Relaxed surfaces of BaLaSrInO5 (Pnma)

Miller indices refer to the conventional cell with roughly a = 13.2 Å, b = 6.0 Å, c = 7.5 Å. A slab's termination, or an adsorbate's site, needn't be the most stable one. Unless it was free, the lattice is the bulk crystal's, which may come from another functional.

A (001) slab (8 Ba, 8 In, 8 La, 40 O and 8 Sr atoms), relaxed in r2SCAN with the first 30 atoms held:
72
Lattice="6.063 0 0 0 13.2104 0 0 0 30.8108" pbc="T T F"
O 3.063 7.504 12.203
O 6.031 7.504 12.203
In 4.547 2.049 12.349
In 4.547 8.654 13.144
O 3.063 0.899 13.29
O 6.031 0.899 13.29
O 3.107 10.242 13.468
O 5.987 10.242 13.468
La 1.516 2.696 13.686
Sr 1.516 12.256 13.805
Ba 4.547 5.411 13.944
O 1.516 5.325 14.206
O 4.547 7.885 15.074
Ba 1.516 7.8 15.336
Sr 4.547 0.954 15.475
La 4.547 10.514 15.594
O 0.076 2.969 15.812
O 2.956 2.969 15.812
O 0.032 12.311 15.99
O 3 12.311 15.99
In 1.516 4.556 16.136
In 1.516 11.162 16.931
O 0.032 5.706 17.077
O 3 5.706 17.077
O 0.076 9.574 17.255
O 2.956 9.574 17.255
La 4.547 3.909 17.474
Sr 4.547 7.559 17.593
Ba 1.516 1.194 17.731
O 4.547 1.28 17.993
Sr 4.547 1.053 8.085
La 4.547 10.559 8.149
O 3.093 12.253 8.325
O 6.001 12.253 8.325
O 0.098 2.852 8.537
O 2.933 2.852 8.537
In 1.516 4.394 8.632
In 1.516 11.216 9.259
O 0.062 5.657 9.497
O 2.97 5.657 9.497
O 3.068 9.7 9.71
O 6.027 9.7 9.71
La 4.547 3.951 9.918
Sr 4.547 7.484 10.082
Ba 1.516 1.268 10.249
O 4.547 1.161 10.473
O 1.516 11.89 11.231
Ba 4.547 11.993 11.615
Sr 1.516 5.653 11.673
La 1.516 9.334 11.764
O 3.108 3.638 12.064
O 5.987 3.638 12.064
O 1.516 12.009 18.814
Ba 4.547 11.877 19.094
Sr 1.516 5.653 19.2
La 1.516 9.259 19.353
O 3.098 3.613 19.552
O 5.997 3.613 19.552
In 4.547 1.952 19.966
O 3.061 7.464 19.953
O 6.033 7.464 19.953
O 3.066 10.319 20.795
O 6.028 10.319 20.795
O 0.065 0.992 20.907
O 2.967 0.992 20.907
In 4.547 8.835 21.028
La 1.516 2.819 21.172
Ba 4.547 5.521 21.201
Sr 1.516 12.244 21.198
O 1.516 5.121 21.812
Ba 1.516 7.45 22.425
O 4.547 7.566 22.65

A (100) slab (4 Ba, 4 In, 4 La, 20 O and 4 Sr atoms), relaxed in r2SCAN with the first 14 atoms held:
36
Lattice="6.063 0 0 0 7.5747 0 0 0 27.212" pbc="T T F"
La 1.516 0.954 10.91
In 4.547 2.291 11.557
O 4.547 4.221 12.326
Ba 1.516 4.483 12.412
O 3.063 1.35 12.707
O 6.031 1.35 12.707
Sr 4.547 6.74 12.652
O 0.032 6.224 14.505
O 3 6.224 14.505
Sr 1.516 0.835 14.56
Ba 4.547 3.091 14.8
O 1.516 3.353 14.886
In 1.516 5.284 15.655
La 4.547 6.621 16.302
O 0.041 4.975 8.007
O 2.99 4.975 8.007
Sr 1.516 3.044 8.056
O 1.516 0.626 8.243
Ba 4.547 0.476 8.641
In 1.516 6.213 8.76
La 4.547 4.696 9.605
O 3.132 2.551 9.946
O 5.962 2.551 9.946
O 0.016 6.604 10.461
O 3.016 6.604 10.461
O 3.047 0.971 16.751
O 6.047 0.971 16.751
O 0.101 5.024 17.266
O 2.931 5.024 17.266
La 1.516 2.878 17.607
In 4.547 1.362 18.452
Ba 1.516 7.099 18.571
O 4.547 6.948 18.969
O 3.073 2.6 19.205
O 6.022 2.6 19.205
Sr 4.547 4.531 19.156

A (210) slab (12 Ba, 12 In, 12 La, 60 O and 12 Sr atoms), relaxed in r2SCAN:
108
Lattice="7.5747 0 0 0 17.9319 0 0 0 29.5396" pbc="T T F"
O 3.39 0.31 8.033
O 0.397 9.276 8.033
Ba 4.054 2.704 8.699
O 6.355 5.371 8.692
Ba 7.308 11.67 8.699
O 5.007 14.337 8.692
La 6.589 7.633 8.763
La 4.773 16.599 8.763
O 1.556 2.167 9.813
O 2.232 11.133 9.813
Sr 0.8 4.462 9.913
Sr 2.987 13.428 9.913
In 2.42 0.272 9.957
In 1.368 9.238 9.957
O 3.31 4.652 10.233
O 0.813 7.124 10.207
O 0.477 13.618 10.233
O 2.975 16.09 10.207
O 4.924 7.515 10.447
O 6.438 16.481 10.447
In 5.272 5.282 10.502
In 6.09 14.248 10.502
O 4.353 0.89 10.656
O 7.009 9.856 10.656
Sr 6.855 1.083 10.913
O 6.27 3.459 10.921
Sr 4.507 10.049 10.913
O 5.092 12.425 10.921
O 1.435 0.063 11.849
La 2.839 6.691 11.751
O 2.353 9.029 11.849
La 0.949 15.657 11.751
Ba 3.028 2.621 12.322
Ba 0.759 11.587 12.322
O 1.145 4.946 12.39
O 2.643 13.912 12.39
O 5.087 5.648 12.63
O 6.275 14.614 12.63
Ba 6.993 7.807 12.661
Ba 4.369 16.773 12.661
O 6.389 1.391 13.216
O 4.973 10.356 13.216
La 6.642 3.802 13.263
La 4.72 12.768 13.263
O 2.536 6.95 14.07
O 1.251 15.916 14.07
Sr 0.887 0.382 14.341
Sr 2.9 9.348 14.341
O 3.389 0.698 14.439
O 0.398 9.664 14.439
O 1.182 3.02 14.54
In 1.526 5.181 14.53
O 2.606 11.986 14.54
In 2.262 14.147 14.53
In 5.313 1.218 15.01
O 4.969 3.378 15
In 6.049 10.184 15.01
O 6.393 12.344 15
O 7.176 5.7 15.1
O 4.186 14.666 15.1
Sr 4.675 6.016 15.198
Sr 6.687 14.982 15.198
O 5.039 8.415 15.47
O 6.323 17.381 15.47
La 2.854 2.596 16.277
O 2.601 5.008 16.324
La 0.933 11.562 16.277
O 1.186 13.974 16.324
O 1.299 0.751 16.91
Ba 0.582 7.557 16.879
O 2.488 9.717 16.91
Ba 3.205 16.523 16.879
O 4.932 1.452 17.15
Ba 6.816 3.778 17.218
O 6.43 10.418 17.15
Ba 4.546 12.744 17.218
O 5.222 6.335 17.691
O 6.14 15.301 17.691
La 4.736 8.673 17.788
La 6.626 17.639 17.788
O 2.483 2.939 18.619
Sr 3.068 5.315 18.626
O 1.305 11.905 18.619
Sr 0.719 14.281 18.626
O 0.565 5.508 18.883
O 3.222 14.474 18.883
In 1.484 1.116 19.038
In 2.303 10.082 19.038
O 2.651 7.849 19.092
O 1.136 16.815 19.092
O 7.097 1.746 19.307
O 6.762 8.24 19.332
O 4.265 10.712 19.307
O 4.6 17.206 19.332
Sr 4.588 1.936 19.627
In 6.207 6.127 19.583
Sr 6.774 10.902 19.627
In 5.155 15.093 19.583
O 5.343 4.231 19.726
O 6.019 13.197 19.726
O 2.567 1.027 20.848
Ba 0.267 3.694 20.84
La 0.985 7.731 20.777
O 1.22 9.993 20.848
Ba 3.521 12.66 20.84
La 2.802 16.697 20.777
O 7.177 6.088 21.507
O 4.185 15.054 21.507

A (010) slab (8 Ba, 8 In, 8 La, 40 O and 8 Sr atoms), relaxed in r2SCAN with the first 28 atoms held:
72
Lattice="7.5747 0 0 0 13.2104 0 0 0 28.0774" pbc="T T F"
Sr 2.953 0.954 12.523
O 0.434 1.28 12.523
In 6.078 2.049 12.523
La 0.954 3.909 12.523
Ba 4.483 5.411 12.523
Sr 0.835 7.559 12.523
O 3.353 7.885 12.523
In 5.284 8.654 12.523
La 2.834 10.514 12.523
Ba 6.879 12.016 12.523
O 5.138 0.899 14.007
O 6.403 3.636 13.963
O 6.224 7.504 14.007
O 4.959 10.242 13.963
O 2.615 2.969 14.114
O 1.35 5.706 14.07
O 1.172 9.574 14.114
O 2.437 12.311 14.07
Ba 0.696 1.194 15.554
La 4.741 2.696 15.554
In 2.291 4.556 15.554
O 4.221 5.325 15.554
Sr 6.74 5.651 15.554
Ba 3.091 7.8 15.554
La 6.621 9.301 15.554
In 1.496 11.162 15.554
O 7.141 11.93 15.554
Sr 4.622 12.256 15.554
O 3.519 1.037 8.629
O 0.269 7.642 8.629
O 0.507 3.596 8.719
O 3.28 10.201 8.719
O 4.103 5.04 9.163
O 7.259 11.645 9.163
Ba 1.128 1.173 9.395
Ba 2.66 7.778 9.395
La 4.759 2.589 9.519
In 2.183 4.426 9.462
Sr 6.728 5.596 9.466
La 6.603 9.194 9.519
In 1.605 11.031 9.462
Sr 4.634 12.201 9.466
O 2.76 2.934 10.906
O 1.376 5.678 10.941
O 1.027 9.54 10.906
O 2.411 12.283 10.941
O 5.288 0.802 11.019
O 6.074 7.407 11.019
O 6.189 3.747 11.212
O 5.173 10.352 11.212
O 2.401 2.859 16.865
O 1.386 9.464 16.865
O 5.164 0.927 17.136
O 1.501 5.803 17.058
O 6.198 7.532 17.136
O 2.287 12.409 17.058
O 6.547 3.671 17.171
O 4.815 10.276 17.171
Sr 2.941 1.009 18.611
In 5.97 2.179 18.615
La 0.971 4.016 18.558
Sr 0.847 7.614 18.611
In 5.392 8.784 18.615
La 2.816 10.621 18.558
Ba 4.915 5.432 18.683
Ba 6.447 12.037 18.683
O 0.316 1.566 18.914
O 3.471 8.171 18.914
O 4.294 3.009 19.359
O 7.306 5.568 19.448
O 7.068 9.614 19.359
O 4.056 12.173 19.448
